Relaxed crystal structures

Ag6GeO4(SeO4) (I41/amd), relaxed in r2SCAN+rVV10:
{"group": "I4_1/amd", "origin": 2, "cell": {"a": 7.026, "c": 18.233}, "sites": [["Ag", "16f", 0.2051, 0, 0], ["Ag", "8e", 0, 0.25, 0.1082], ["Ge", "4a", 0, 0.75, 0.125], ["Se", "4b", 0, 0.25, 0.375], ["O", "16h", 0, 0.9567, 0.1797], ["O", "16h", 0, 0.0568, 0.4264]]}

Ag6GeO4(SO4) (I41/amd), relaxed in r2SCAN+rVV10:
{"group": "I4_1/amd", "origin": 2, "cell": {"a": 6.927, "c": 18.211}, "sites": [["Ag", "16f", 0.2102, 0, 0], ["Ag", "8e", 0, 0.25, 0.1059], ["Ge", "4a", 0, 0.75, 0.125], ["S", "4b", 0, 0.25, 0.375], ["O", "16h", 0, 0.961, 0.1788], ["O", "16h", 0, 0.0745, 0.4219]]}

Ag2GeO3 (P42/n), relaxed in r2SCAN+rVV10:
{"group": "P4_2/n", "origin": 1, "cell": {"a": 11.792, "c": 4.925}, "sites": [["Ag", "8g", 0.2476, 0.1633, 0.4559], ["Ag", "8g", 0.4012, 0.9203, 0.5439], ["Ge", "8g", 0.185, 0.9639, 0.0093], ["O", "8g", 0.1122, 0.0781, 0.1761], ["O", "8g", 0.2864, 0.0215, 0.79], ["O", "8g", 0.2496, 0.8765, 0.2388]]}

Ag4Bi2O5 (Pmm2), relaxed in r2SCAN:
{"group": "Pmm2", "cell": {"a": 3.456, "b": 13.202, "c": 3.661}, "sites": [["Ag", "1a", 0, 0, 0.95], ["Ag", "2h", 0.5, 0.1181, 0.4454], ["Ag", "1d", 0.5, 0.5, 0.5342], ["Bi", "2g", 0, 0.3247, -0.0584], ["O", "1b", 0, 0.5, 0.0369], ["O", "2h", 0.5, 0.316, 0.3129], ["O", "2g", 0, 0.1558, 0.9416]]}

Ag4Bi2O5 (Pnna), relaxed in r2SCAN+rVV10:
{"group": "Pnna", "cell": {"a": 5.603, "b": 9.6, "c": 13.441}, "sites": [["Bi", "8e", 0.262, 0.1851, 0.1042], ["Ag", "4b", 0, 0, 0.5], ["Ag", "4d", 0.8225, 0.25, 0.25], ["Ag", "4c", 0.25, 0, 0.3156], ["Ag", "4c", 0.25, 0, 0.6734], ["O", "4c", 0.25, 0, 0.0255], ["O", "8e", 0.0556, 0.2902, 0.9629], ["O", "8e", 0.5065, 0.102, 0.2158]]}

Ag4Bi2O5 (Pnna), relaxed in r2SCAN+rVV10:
{"group": "Pnna", "cell": {"a": 14.213, "b": 5.72, "c": 8.64}, "sites": [["Ag", "4c", 0.25, 0, 0.0665], ["Ag", "4d", 0.7483, 0.25, 0.25], ["Ag", "8e", 0.0794, 0.5104, 0.6391], ["Bi", "8e", 0.1107, 0.002, 0.4105], ["O", "4c", 0.25, 0, 0.5588], ["O", "8e", 0.0452, 0.051, 0.6278], ["O", "8e", 0.1138, 0.634, 0.4112]]}

Ag2SiO3 (Pca21), relaxed in r2SCAN+rVV10:
{"group": "Pca2_1", "cell": {"a": 20.452, "b": 4.441, "c": 6.98}, "sites": [["Ag", "4a", 0.9295, 0.8996, 0.844], ["Ag", "4a", 0.9879, 0.4775, 0.5757], ["Ag", "4a", 0.8207, 0.5072, 0.605], ["Ag", "4a", 0.77, -0.0538, 0.872], ["Si", "4a", 0.9105, -0.0377, 0.3463], ["Si", "4a", 0.8427, 0.444, 0.1385], ["O", "4a", 0.8961, 0.1163, 0.5486], ["O", "4a", 0.8486, 0.6036, 0.9324], ["O", "4a", 0.982, 0.8053, 0.3302], ["O", "4a", 0.7751, 0.2706, 0.1722], ["O", "4a", 0.9039, 0.2048, 0.1671], ["O", "4a", 0.8535, 0.7037, 0.3062]]}

NaAg3Si2O6 (Pca21), relaxed in r2SCAN+rVV10:
{"group": "Pca2_1", "cell": {"a": 20.486, "b": 4.451, "c": 6.872}, "sites": [["Ag", "4a", 0.9319, 0.9092, 0.844], ["Ag", "4a", 0.9899, 0.4845, 0.5685], ["Na", "4a", 0.8285, 0.4988, 0.6083], ["Ag", "4a", 0.7707, 0.977, 0.8669], ["Si", "4a", 0.9072, 0.9707, 0.3405], ["Si", "4a", 0.8393, 0.4625, 0.1295], ["O", "4a", 0.8948, 0.1215, 0.5471], ["O", "4a", 0.8477, 0.6244, 0.9208], ["O", "4a", 0.9784, 0.8109, 0.319], ["O", "4a", 0.7699, 0.3047, 0.1567], ["O", "4a", 0.8992, 0.2149, 0.1597], ["O", "4a", 0.85, 0.7118, 0.3063]]}

NaAg3Si2O6 (Pca21), relaxed in r2SCAN+rVV10:
{"group": "Pca2_1", "cell": {"a": 19.765, "b": 4.408, "c": 7.325}, "sites": [["Ag", "4a", 0.9297, 0.9086, 0.844], ["Ag", "4a", 0.9894, 0.5089, 0.5585], ["Ag", "4a", 0.8505, 0.4258, 0.6921], ["Na", "4a", 0.7469, 0.9799, 0.9159], ["Si", "4a", 0.9082, 0.9681, 0.3223], ["Si", "4a", 0.8345, 0.4666, 0.1367], ["O", "4a", 0.8997, 0.1115, 0.5203], ["O", "4a", 0.8407, 0.6596, 0.9483], ["O", "4a", 0.9812, 0.8042, 0.2972], ["O", "4a", 0.7651, 0.2903, 0.1614], ["O", "4a", 0.8989, 0.2234, 0.1576], ["O", "4a", 0.8466, 0.7173, 0.3016]]}

LiAg3Si2O6 (Pca21), relaxed in r2SCAN+rVV10:
{"group": "Pca2_1", "cell": {"a": 20.227, "b": 4.535, "c": 6.414}, "sites": [["Ag", "4a", 0.9349, 0.9107, 0.8476], ["Ag", "4a", 0.9882, 0.4796, 0.5795], ["Li", "4a", 0.8276, 0.4645, 0.6194], ["Ag", "4a", 0.7699, 0.9737, 0.844], ["Si", "4a", 0.8999, 0.982, 0.3482], ["Si", "4a", 0.8342, 0.4742, 0.1174], ["O", "4a", 0.8857, 0.1533, 0.5599], ["O", "4a", 0.8486, 0.6288, 0.8949], ["O", "4a", 0.9729, 0.8311, 0.3324], ["O", "4a", 0.7614, 0.3416, 0.1319], ["O", "4a", 0.891, 0.2142, 0.151], ["O", "4a", 0.8454, 0.7111, 0.3145]]}

LiAg3Si2O6 (P21), relaxed in r2SCAN+rVV10:
{"group": "P2_1", "cell": {"a": 4.299, "b": 7.124, "c": 9.839, "beta": 88.46}, "sites": [["Li", "2a", 0.0414, 0.08, 0.0233], ["Ag", "2a", 0.0976, 0.1278, 0.3571], ["Ag", "2a", 0.4997, 0.4049, 0.4802], ["Ag", "2a", 0.5483, 0.3443, 0.1484], ["Si", "2a", 0.0249, 0.6377, 0.308], ["Si", "2a", 0.5346, 0.8409, 0.1642], ["O", "2a", 0.1211, 0.932, 0.7082], ["O", "2a", 0.1849, 0.6614, 0.4545], ["O", "2a", 0.2353, 0.308, 0.7047], ["O", "2a", 0.6591, 0.5335, 0.8256], ["O", "2a", 0.7522, 0.8249, 0.0293], ["O", "2a", 0.7227, 0.168, 0.8199]]}

LiAg3Si2O6 (P21), relaxed in r2SCAN+rVV10:
{"group": "P2_1", "cell": {"a": 5.779, "b": 4.839, "c": 10.492, "beta": 92.05}, "sites": [["Li", "2a", 0.3577, 0.03, 0.1513], ["Ag", "2a", 0.3426, 0.0134, 0.7869], ["Ag", "2a", 0.8798, 0.0013, 0.7002], ["Ag", "2a", 0.8592, -0.0081, 0.3303], ["Si", "2a", 0.1608, 0.5238, -0.0036], ["Si", "2a", 0.6505, 0.5165, 0.5305], ["O", "2a", 0.3004, 0.4175, 0.1221], ["O", "2a", 0.3118, 0.4893, 0.8715], ["O", "2a", 0.7175, 0.4638, 0.6779], ["O", "2a", 0.8433, 0.4291, 0.4324], ["O", "2a", 0.0906, 0.8546, 0.0189], ["O", "2a", 0.5924, 0.8494, 0.5084]]}

LiAg3Si2O6 (Pc), relaxed in r2SCAN+rVV10:
{"group": "Pn", "cell": {"a": 10.347, "b": 5.897, "c": 4.89, "beta": 90.34}, "sites": [["Li", "2a", 0.168, 0.0987, 0.03], ["Ag", "2a", 0.8183, 0.0763, 0.0066], ["Ag", "2a", 0.2099, 0.3752, 0.5054], ["Ag", "2a", 0.8299, 0.3579, 0.4682], ["Si", "2a", -0.0008, 0.8791, 0.5103], ["Si", "2a", 0.0231, 0.5696, 0.0077], ["O", "2a", 0.1066, 0.0487, 0.3952], ["O", "2a", 0.8519, -0.031, 0.4943], ["O", "2a", 0.1495, 0.4161, 0.9693], ["O", "2a", 0.8934, 0.4379, 0.9215], ["O", "2a", 0.0356, 0.813, 0.8342], ["O", "2a", 0.0115, 0.6397, 0.335]]}

LiAg3Si2O6 (C2/m), relaxed in r2SCAN+rVV10:
{"group": "C2/m", "cell": {"a": 4.854, "b": 8.399, "c": 6.299, "beta": 104.88}, "sites": [["Li", "2a", 0, 0, 0], ["Ag", "2d", 0, 0.5, 0.5], ["Ag", "4h", 0, 0.1673, 0.5], ["Si", "4g", 0, 0.3333, 0], ["O", "4i", 0.4258, 0, 0.1562], ["O", "8j", 0.1349, 0.1859, 0.8448]]}
